Relaxed structures: Pm-3n Mo3Ge(100) on Pm-3m MgAg(100)

4 cells of Mo3Ge(100) on 9 of MgAg(100), with [001] along [010]; the film is strained by −0.1% and −0.1% in the plane and +0.2% along its normal. The learned potential PET-MAD placed the film on the substrate, for up to three pairs of terminations. DFT then relaxed up to 6 Å on each side of the interface, with the rest of the substrate held and the rest of the film rigid, and the same atoms of each slab alone.

The interface (36 Ag, 20 Ge, 36 Mg and 60 Mo atoms), relaxed in r2SCAN+rVV10:
152
Lattice="9.8574 0 0 0 9.8574 0 0 0 38.4" pbc="T T F"
Mg -0.001 0 7.294
Mg 3.285 0 7.294
Mg 6.571 0 7.294
Mg -0.001 3.285 7.294
Mg 3.285 3.285 7.294
Mg 6.571 3.285 7.294
Mg -0.001 6.571 7.294
Mg 3.285 6.571 7.294
Mg 6.571 6.571 7.294
Ag 1.643 1.644 8.84
Ag 4.929 1.644 8.84
Ag 8.215 1.644 8.84
Ag 1.643 4.93 8.84
Ag 4.929 4.93 8.84
Ag 8.215 4.93 8.84
Ag 1.643 8.215 8.84
Ag 4.929 8.215 8.84
Ag 8.215 8.215 8.84
Mg 0 0 10.508
Mg 3.286 0 10.508
Mg 6.572 0 10.508
Mg 0 3.285 10.508
Mg 3.286 3.285 10.508
Mg 6.572 3.285 10.508
Mg 0 6.571 10.508
Mg 3.286 6.571 10.508
Mg 6.572 6.571 10.508
Ag 1.643 1.643 12.107
Ag 4.929 1.643 12.107
Ag 8.214 1.643 12.107
Ag 1.643 4.929 12.107
Ag 4.929 4.929 12.107
Ag 8.214 4.929 12.107
Ag 1.643 8.214 12.107
Ag 4.929 8.214 12.107
Ag 8.214 8.214 12.107
Mg 0 0 13.75
Mg 3.286 0 13.75
Mg 6.572 0 13.75
Mg 0 3.286 13.75
Mg 3.286 3.286 13.75
Mg 6.572 3.286 13.75
Mg 0 6.572 13.75
Mg 3.286 6.572 13.75
Mg 6.572 6.572 13.75
Ag 1.678 1.643 15.133
Ag 8.141 1.643 15.293
Ag 4.92 1.642 15.445
Ag 5.06 5.042 15.496
Ag 1.592 5.109 15.476
Ag 8.187 5.066 15.457
Ag 1.593 8.034 15.476
Ag 5.06 8.101 15.497
Ag 8.186 8.077 15.457
Mg 9.802 3.338 16.749
Mg 9.802 9.803 16.748
Mg 3.393 3.541 16.959
Mg 3.393 9.601 16.961
Mg 6.627 0.107 17.154
Mg 6.626 3.179 17.155
Mg 3.303 6.571 17.341
Mg 6.666 6.571 17.36
Ag 1.877 1.642 17.773
Mg 0.006 6.57 17.96
Ag 4.651 1.642 18.64
Ag 9.246 1.641 18.786
Ag 1.332 4.252 18.904
Ag 8.34 4.349 18.909
Ag 5.023 4.701 18.859
Ag 5.027 8.441 18.859
Ag 8.338 8.79 18.908
Ag 1.33 8.889 18.904
Mo 6.949 1.641 20.204
Mo 2.576 6.57 20.205
Mo 2.266 1.64 20.33
Mo 7.092 6.57 20.265
Ge 2.325 4.115 21.332
Ge 7.171 4.087 21.293
Ge 2.324 9.023 21.333
Ge 7.17 9.051 21.294
Mo 4.722 0.41 21.406
Mo 9.688 0.395 21.388
Mo 4.723 2.871 21.406
Mo 9.688 2.886 21.389
Mo 9.678 5.358 21.374
Mo 9.675 7.78 21.374
Mo 4.752 5.356 21.542
Mo 4.75 7.782 21.542
Mo 7.207 1.64 22.596
Mo 2.278 6.569 22.605
Mo 7.232 6.569 22.626
Mo 2.263 1.641 22.673
Ge 9.661 1.64 23.841
Mo 1.05 4.105 23.824
Mo 8.443 4.103 23.808
Ge 9.681 6.569 23.842
Mo 1.05 9.034 23.824
Mo 8.443 9.035 23.808
Ge 4.752 1.64 23.851
Mo 3.509 4.102 23.869
Mo 5.984 4.094 23.854
Ge 4.748 6.569 23.921
Mo 3.509 9.036 23.869
Mo 5.984 9.044 23.854
Mo 2.273 1.64 25.117
Mo 7.218 1.64 25.095
Mo 2.259 6.569 25.096
Mo 7.234 6.569 25.105
Mo 4.746 0.408 26.313
Mo 9.675 0.408 26.313
Mo 4.745 2.873 26.312
Mo 9.673 2.873 26.312
Ge 2.281 4.104 26.312
Ge 7.209 4.104 26.312
Mo 4.746 5.337 26.313
Mo 9.675 5.337 26.313
Mo 4.745 7.802 26.312
Mo 9.673 7.802 26.312
Ge 2.281 9.033 26.312
Ge 7.209 9.033 26.312
Mo 2.283 1.64 27.593
Mo 7.212 1.64 27.593
Mo 2.283 6.569 27.593
Mo 7.212 6.569 27.593
Ge 4.748 1.64 28.67
Ge 9.677 1.64 28.67
Mo 1.052 4.103 28.731
Mo 3.507 4.104 28.729
Mo 5.981 4.103 28.731
Mo 8.435 4.104 28.729
Ge 4.748 6.569 28.67
Ge 9.677 6.569 28.67
Mo 1.052 9.032 28.731
Mo 3.507 9.032 28.729
Mo 5.981 9.032 28.731
Mo 8.435 9.032 28.729
Mo 2.285 1.641 30.154
Mo 7.214 1.641 30.154
Mo 2.285 6.57 30.154
Mo 7.214 6.57 30.154
Mo 4.751 0.395 30.948
Mo 9.68 0.395 30.948
Mo 4.749 2.881 30.947
Mo 9.678 2.881 30.947
Mo 4.751 5.324 30.948
Mo 9.68 5.324 30.948
Mo 4.749 7.809 30.947
Mo 9.678 7.809 30.947
Ge 2.285 4.104 31.16
Ge 7.214 4.104 31.16
Ge 2.285 9.033 31.16
Ge 7.214 9.033 31.16

The strained slab of Pm-3n Mo3Ge(100) alone (20 Ge and 60 Mo atoms), relaxed in r2SCAN+rVV10:
80
Lattice="9.8574 0 0 0 9.8574 0 0 0 24" pbc="T T F"
Mo 2.234 1.634 6.577
Mo 7.296 1.641 6.576
Mo 2.378 6.569 6.575
Mo 7.151 6.563 6.576
Ge 2.294 4.102 7.45
Ge 7.223 4.102 7.476
Ge 2.294 9.03 7.476
Ge 7.224 9.031 7.45
Mo 4.761 0.399 7.695
Mo 9.686 0.402 7.695
Mo 4.757 2.876 7.695
Mo 9.69 2.874 7.695
Mo 4.758 5.331 7.695
Mo 9.689 5.328 7.696
Mo 4.762 7.802 7.695
Mo 9.686 7.806 7.696
Mo 2.298 1.639 8.883
Mo 7.222 1.638 8.882
Mo 2.293 6.566 8.882
Mo 7.227 6.568 8.883
Ge 4.76 1.638 10.107
Ge 9.688 1.638 10.113
Mo 1.068 4.104 10.073
Mo 3.523 4.102 10.074
Mo 5.996 4.103 10.078
Mo 8.453 4.103 10.077
Ge 4.76 6.567 10.113
Ge 9.689 6.567 10.107
Mo 1.067 9.031 10.077
Mo 3.524 9.032 10.078
Mo 5.997 9.032 10.074
Mo 8.451 9.031 10.073
Mo 2.299 1.637 11.377
Mo 7.221 1.639 11.376
Mo 2.292 6.568 11.376
Mo 7.228 6.566 11.376
Mo 4.761 0.406 12.562
Mo 9.689 0.406 12.562
Mo 4.759 2.871 12.562
Mo 9.688 2.871 12.562
Ge 2.295 4.102 12.561
Ge 7.224 4.102 12.561
Mo 4.761 5.335 12.562
Mo 9.689 5.335 12.562
Mo 4.759 7.8 12.562
Mo 9.688 7.8 12.562
Ge 2.295 9.031 12.561
Ge 7.224 9.031 12.561
Mo 2.297 1.638 13.842
Mo 7.226 1.638 13.842
Mo 2.297 6.567 13.842
Mo 7.226 6.567 13.842
Ge 4.763 1.638 14.919
Ge 9.691 1.638 14.919
Ge 4.763 6.566 14.919
Ge 9.691 6.566 14.919
Mo 1.066 4.101 14.98
Mo 3.521 4.102 14.978
Mo 5.995 4.101 14.98
Mo 8.45 4.102 14.978
Mo 1.066 9.03 14.98
Mo 3.521 9.03 14.978
Mo 5.995 9.03 14.98
Mo 8.45 9.03 14.978
Mo 2.299 1.639 16.404
Mo 7.228 1.639 16.404
Mo 2.299 6.568 16.404
Mo 7.228 6.568 16.404
Mo 4.766 0.393 17.197
Mo 9.694 0.393 17.197
Mo 4.763 2.878 17.196
Mo 9.692 2.878 17.196
Mo 4.766 5.322 17.197
Mo 9.694 5.322 17.197
Mo 4.763 7.807 17.196
Mo 9.692 7.807 17.196
Ge 2.3 4.102 17.41
Ge 7.228 4.102 17.41
Ge 2.3 9.031 17.41
Ge 7.228 9.031 17.41

The interface (36 Ag, 20 Ge, 36 Mg and 60 Mo atoms), relaxed in r2SCAN+rVV10:
152
Lattice="9.8574 0 0 0 9.8574 0 0 0 38.4" pbc="T T F"
Mg -0.001 0 7.089
Mg 3.285 0 7.089
Mg 6.571 0 7.089
Mg -0.001 3.285 7.089
Mg 3.285 3.285 7.089
Mg 6.571 3.285 7.089
Mg -0.001 6.571 7.089
Mg 3.285 6.571 7.089
Mg 6.571 6.571 7.089
Ag 1.643 1.644 8.634
Ag 4.929 1.644 8.634
Ag 8.215 1.644 8.634
Ag 1.643 4.93 8.634
Ag 4.929 4.93 8.634
Ag 8.215 4.93 8.634
Ag 1.643 8.215 8.634
Ag 4.929 8.215 8.634
Ag 8.215 8.215 8.634
Mg 0 0 10.303
Mg 3.286 0 10.303
Mg 6.572 0 10.303
Mg 0 3.285 10.303
Mg 3.286 3.285 10.303
Mg 6.572 3.285 10.303
Mg 0 6.571 10.303
Mg 3.286 6.571 10.303
Mg 6.572 6.571 10.303
Ag 1.643 1.643 11.902
Ag 4.929 1.643 11.902
Ag 8.214 1.643 11.902
Ag 1.643 4.929 11.902
Ag 4.929 4.929 11.902
Ag 8.214 4.929 11.902
Ag 1.643 8.214 11.902
Ag 4.929 8.214 11.902
Ag 8.214 8.214 11.902
Mg 0 0 13.545
Mg 3.286 0 13.545
Mg 6.572 0 13.545
Mg 0 3.286 13.545
Mg 3.286 3.286 13.545
Mg 6.572 3.286 13.545
Mg 0 6.572 13.545
Mg 3.286 6.572 13.545
Mg 6.572 6.572 13.545
Ag 1.643 8.213 15.098
Ag 1.645 1.828 15.223
Ag 1.642 4.738 15.236
Ag 4.998 8.187 15.195
Ag 8.144 8.191 15.195
Ag 5.092 1.756 15.296
Ag 8.05 1.752 15.297
Ag 5.088 4.843 15.315
Ag 8.053 4.841 15.319
Mg 0.028 0.1 16.543
Mg 3.26 0.1 16.543
Mg 0.056 6.472 16.589
Mg 3.228 6.471 16.59
Mg 3.545 3.274 17.032
Mg 9.601 3.272 17.026
Mg 6.57 9.842 16.997
Mg 6.571 6.575 17.068
Mg 6.573 3.276 17.627
Ag 4.528 8.215 18.101
Ag 8.613 8.216 18.102
Ag 1.643 8.273 18.071
Ag 1.643 1.737 18.21
Ag 1.642 4.759 18.222
Ag 4.515 1.198 18.719
Ag 8.625 1.202 18.715
Ag 4.496 5.345 18.749
Ag 8.644 5.341 18.746
Mo 0.406 3.211 20.54
Mo 2.879 3.211 20.54
Ge 1.643 0.713 20.592
Ge 6.572 0.73 20.55
Mo 5.393 3.217 20.618
Mo 7.75 3.217 20.618
Ge 1.643 5.697 20.615
Ge 6.572 5.681 20.553
Mo 0.409 8.13 20.609
Mo 2.876 8.13 20.609
Mo 5.38 8.127 20.662
Mo 7.763 8.127 20.663
Mo 4.097 0.731 21.59
Mo 9.046 0.731 21.589
Mo 4.102 5.679 21.607
Mo 9.041 5.679 21.605
Mo 1.643 1.985 22.968
Mo 6.572 1.977 22.991
Ge 4.096 3.203 22.968
Ge 9.047 3.203 22.968
Mo 1.643 4.426 22.977
Mo 6.572 4.439 22.996
Mo 1.643 6.91 23.006
Mo 6.572 6.897 23.017
Ge 4.104 8.136 22.996
Ge 9.04 8.135 22.996
Mo 1.643 9.361 23
Mo 6.572 9.374 23.015
Mo 4.109 0.746 24.116
Mo 9.037 0.746 24.116
Mo 4.107 5.664 24.124
Mo 9.039 5.664 24.123
Ge 1.644 0.741 25.427
Ge 6.572 0.741 25.427
Mo 0.411 3.205 25.426
Mo 2.875 3.206 25.426
Mo 5.34 3.205 25.426
Mo 7.804 3.206 25.426
Ge 1.644 5.67 25.427
Ge 6.572 5.67 25.427
Mo 0.411 8.133 25.426
Mo 2.875 8.134 25.426
Mo 5.34 8.133 25.426
Mo 7.804 8.134 25.426
Mo 4.107 0.741 26.63
Mo 9.036 0.741 26.63
Mo 4.107 5.67 26.63
Mo 9.036 5.67 26.63
Ge 4.109 3.207 27.842
Ge 9.037 3.207 27.842
Ge 4.109 8.136 27.842
Ge 9.037 8.136 27.842
Mo 1.643 1.95 27.919
Mo 6.572 1.95 27.919
Mo 1.644 4.462 27.921
Mo 6.573 4.462 27.921
Mo 1.643 6.878 27.919
Mo 6.572 6.878 27.919
Mo 1.644 9.391 27.921
Mo 6.573 9.391 27.921
Mo 4.109 0.743 29.106
Mo 9.038 0.743 29.106
Mo 4.109 5.672 29.106
Mo 9.038 5.672 29.106
Mo 0.417 3.214 30.225
Mo 2.863 3.213 30.23
Mo 5.346 3.214 30.225
Mo 7.792 3.213 30.23
Mo 0.417 8.143 30.225
Mo 2.863 8.142 30.23
Mo 5.346 8.143 30.225
Mo 7.792 8.142 30.23
Ge 1.639 0.751 30.706
Ge 6.567 0.751 30.706
Ge 1.639 5.68 30.706
Ge 6.567 5.68 30.706
Mo 4.095 0.704 31.415
Mo 9.024 0.704 31.415
Mo 4.095 5.632 31.415
Mo 9.024 5.632 31.415

The strained slab of Pm-3n Mo3Ge(100) alone (20 Ge and 60 Mo atoms), relaxed in r2SCAN+rVV10:
80
Lattice="9.8574 0 0 0 9.8574 0 0 0 24" pbc="T T F"
Ge 1.641 0.729 6.458
Ge 6.57 0.729 6.458
Ge 1.641 5.658 6.458
Ge 6.57 5.658 6.458
Mo 0.424 3.193 6.722
Mo 2.861 3.193 6.722
Mo 5.352 3.193 6.722
Mo 7.789 3.193 6.722
Mo 0.424 8.122 6.722
Mo 2.861 8.122 6.722
Mo 5.352 8.122 6.722
Mo 7.789 8.122 6.722
Mo 4.106 0.729 7.561
Mo 9.035 0.729 7.561
Mo 4.106 5.658 7.561
Mo 9.035 5.658 7.561
Mo 1.642 1.95 8.985
Mo 6.57 1.95 8.985
Ge 4.106 3.194 9.03
Ge 9.035 3.194 9.03
Mo 1.642 4.438 8.986
Mo 6.57 4.438 8.986
Mo 1.642 6.879 8.985
Mo 6.57 6.879 8.985
Ge 4.106 8.123 9.03
Ge 9.035 8.123 9.03
Mo 1.642 9.367 8.986
Mo 6.57 9.367 8.986
Mo 4.107 0.729 10.128
Mo 9.035 0.729 10.128
Mo 4.107 5.658 10.128
Mo 9.035 5.658 10.128
Ge 1.642 0.73 11.433
Ge 6.571 0.73 11.433
Mo 0.409 3.193 11.432
Mo 2.873 3.195 11.432
Mo 5.338 3.193 11.432
Mo 7.802 3.195 11.432
Ge 1.642 5.659 11.433
Ge 6.571 5.659 11.433
Mo 0.409 8.122 11.432
Mo 2.873 8.123 11.432
Mo 5.338 8.122 11.432
Mo 7.802 8.123 11.432
Mo 4.106 0.73 12.636
Mo 9.034 0.73 12.636
Mo 4.106 5.659 12.636
Mo 9.034 5.659 12.636
Ge 4.107 3.196 13.848
Ge 9.035 3.196 13.848
Ge 4.107 8.124 13.848
Ge 9.035 8.124 13.848
Mo 1.641 1.938 13.925
Mo 6.57 1.938 13.925
Mo 1.643 4.451 13.927
Mo 6.571 4.451 13.927
Mo 1.641 6.867 13.925
Mo 6.57 6.867 13.925
Mo 1.643 9.379 13.927
Mo 6.571 9.379 13.927
Mo 4.107 0.732 15.112
Mo 9.036 0.732 15.112
Mo 4.107 5.661 15.112
Mo 9.036 5.661 15.112
Mo 0.415 3.203 16.232
Mo 2.861 3.202 16.236
Mo 5.344 3.203 16.232
Mo 7.79 3.202 16.236
Mo 0.415 8.132 16.232
Mo 2.861 8.131 16.236
Mo 5.344 8.132 16.232
Mo 7.79 8.131 16.236
Ge 1.637 0.74 16.712
Ge 6.566 0.74 16.712
Ge 1.637 5.669 16.712
Ge 6.566 5.669 16.712
Mo 4.093 0.692 17.421
Mo 9.022 0.692 17.421
Mo 4.093 5.621 17.421
Mo 9.022 5.621 17.421

The interface (36 Ag, 20 Ge, 36 Mg and 60 Mo atoms), relaxed in r2SCAN+rVV10:
152
Lattice="9.8574 0 0 0 9.8574 0 0 0 38.4" pbc="T T F"
Ag 1.641 1.643 7.255
Ag 4.927 1.643 7.255
Ag 8.213 1.643 7.255
Ag 1.641 4.929 7.255
Ag 4.927 4.929 7.255
Ag 8.213 4.929 7.255
Ag 1.641 8.215 7.255
Ag 4.927 8.215 7.255
Ag 8.213 8.215 7.255
Mg 3.285 -0.001 8.801
Mg 6.57 -0.001 8.801
Mg 9.856 -0.001 8.801
Mg 3.285 3.285 8.801
Mg 6.57 3.285 8.801
Mg 9.856 3.285 8.801
Mg 3.285 6.571 8.801
Mg 6.57 6.571 8.801
Mg 9.856 6.571 8.801
Ag 1.641 1.644 10.465
Ag 4.927 1.644 10.465
Ag 8.213 1.644 10.465
Ag 1.641 4.93 10.465
Ag 4.927 4.93 10.465
Ag 8.213 4.93 10.465
Ag 1.641 8.215 10.465
Ag 4.927 8.215 10.465
Ag 8.213 8.215 10.465
Mg 0 0 12.081
Mg 3.286 0 12.081
Mg 6.572 0 12.081
Mg 0 3.286 12.081
Mg 3.286 3.286 12.081
Mg 6.572 3.286 12.081
Mg 0 6.572 12.081
Mg 3.286 6.572 12.081
Mg 6.572 6.572 12.081
Ag 1.643 1.643 13.724
Ag 4.929 1.643 13.724
Ag 8.214 1.643 13.724
Ag 1.643 4.929 13.724
Ag 4.929 4.929 13.724
Ag 8.214 4.929 13.724
Ag 1.643 8.214 13.724
Ag 4.929 8.214 13.724
Ag 8.214 8.214 13.724
Mg 3.307 3.286 15.058
Mg 9.757 3.286 15.272
Mg 6.506 3.287 15.375
Mg 3.254 6.668 15.397
Mg 6.712 6.694 15.449
Mg 9.835 6.659 15.448
Mg 6.711 9.735 15.448
Mg 3.254 9.761 15.397
Mg 9.835 9.772 15.448
Ag 1.595 1.686 16.666
Ag 1.595 4.887 16.665
Ag 5.076 1.318 16.891
Ag 5.076 5.256 16.892
Ag 8.193 1.814 17.113
Ag 8.195 4.756 17.116
Ag 8.508 8.217 17.446
Ag 4.597 8.215 17.461
Mg 3.592 3.287 17.716
Ag 1.554 8.217 18.503
Mg 6.29 3.286 18.673
Mg 6.615 0.069 18.843
Mg 9.851 0.588 18.844
Mg 3.069 0.655 18.83
Mg 1.054 3.288 18.79
Mg 3.069 5.921 18.829
Mg 9.852 5.989 18.844
Mg 6.617 6.504 18.843
Mo 8.617 3.289 20.293
Mo 4.065 8.217 20.311
Mo 8.751 8.217 20.334
Mo 3.786 3.288 20.373
Ge 8.746 0.832 21.334
Ge 8.747 5.745 21.334
Ge 3.887 0.819 21.389
Mo 1.387 2.039 21.444
Mo 1.388 4.538 21.444
Ge 3.888 5.758 21.389
Mo 1.397 6.993 21.396
Mo 1.396 9.442 21.396
Mo 6.309 2.046 21.472
Mo 6.31 4.531 21.472
Mo 6.326 6.993 21.592
Mo 6.324 9.442 21.593
Mo 3.845 3.289 22.717
Mo 8.78 3.289 22.666
Mo 3.845 8.217 22.684
Mo 8.807 8.217 22.697
Mo 0.156 0.822 23.881
Mo 2.616 0.825 23.893
Mo 5.08 0.823 23.926
Mo 7.557 0.832 23.915
Ge 1.381 3.289 23.903
Ge 6.32 3.289 23.913
Mo 7.557 5.745 23.914
Mo 0.156 5.756 23.881
Mo 2.616 5.752 23.893
Mo 5.08 5.755 23.926
Ge 1.394 8.217 23.89
Ge 6.321 8.217 23.975
Mo 3.844 3.288 25.178
Mo 8.788 3.288 25.164
Mo 3.836 8.217 25.168
Mo 8.8 8.217 25.168
Ge 3.854 0.824 26.374
Ge 8.782 0.824 26.374
Mo 1.39 2.057 26.375
Mo 6.319 2.057 26.375
Mo 1.389 4.521 26.375
Mo 6.317 4.521 26.375
Ge 3.854 5.753 26.374
Ge 8.782 5.753 26.374
Mo 1.39 6.985 26.375
Mo 6.319 6.985 26.375
Mo 1.389 9.45 26.375
Mo 6.317 9.45 26.375
Mo 3.856 3.288 27.655
Mo 8.785 3.288 27.655
Mo 3.856 8.217 27.655
Mo 8.785 8.217 27.655
Ge 1.392 3.288 28.732
Ge 6.321 3.288 28.732
Ge 1.392 8.217 28.732
Ge 6.321 8.217 28.732
Mo 0.151 0.823 28.791
Mo 2.625 0.823 28.793
Mo 5.08 0.823 28.791
Mo 7.554 0.823 28.793
Mo 0.151 5.752 28.791
Mo 2.625 5.752 28.793
Mo 5.08 5.752 28.791
Mo 7.554 5.752 28.793
Mo 3.858 3.289 30.216
Mo 8.787 3.289 30.216
Mo 3.858 8.218 30.216
Mo 8.787 8.218 30.216
Mo 1.396 2.044 31.01
Mo 6.324 2.044 31.01
Mo 1.393 4.529 31.009
Mo 6.322 4.529 31.009
Mo 1.396 6.973 31.01
Mo 6.324 6.973 31.01
Mo 1.393 9.458 31.009
Mo 6.322 9.458 31.009
Ge 3.858 0.824 31.223
Ge 8.787 0.824 31.223
Ge 3.858 5.752 31.223
Ge 8.787 5.752 31.223
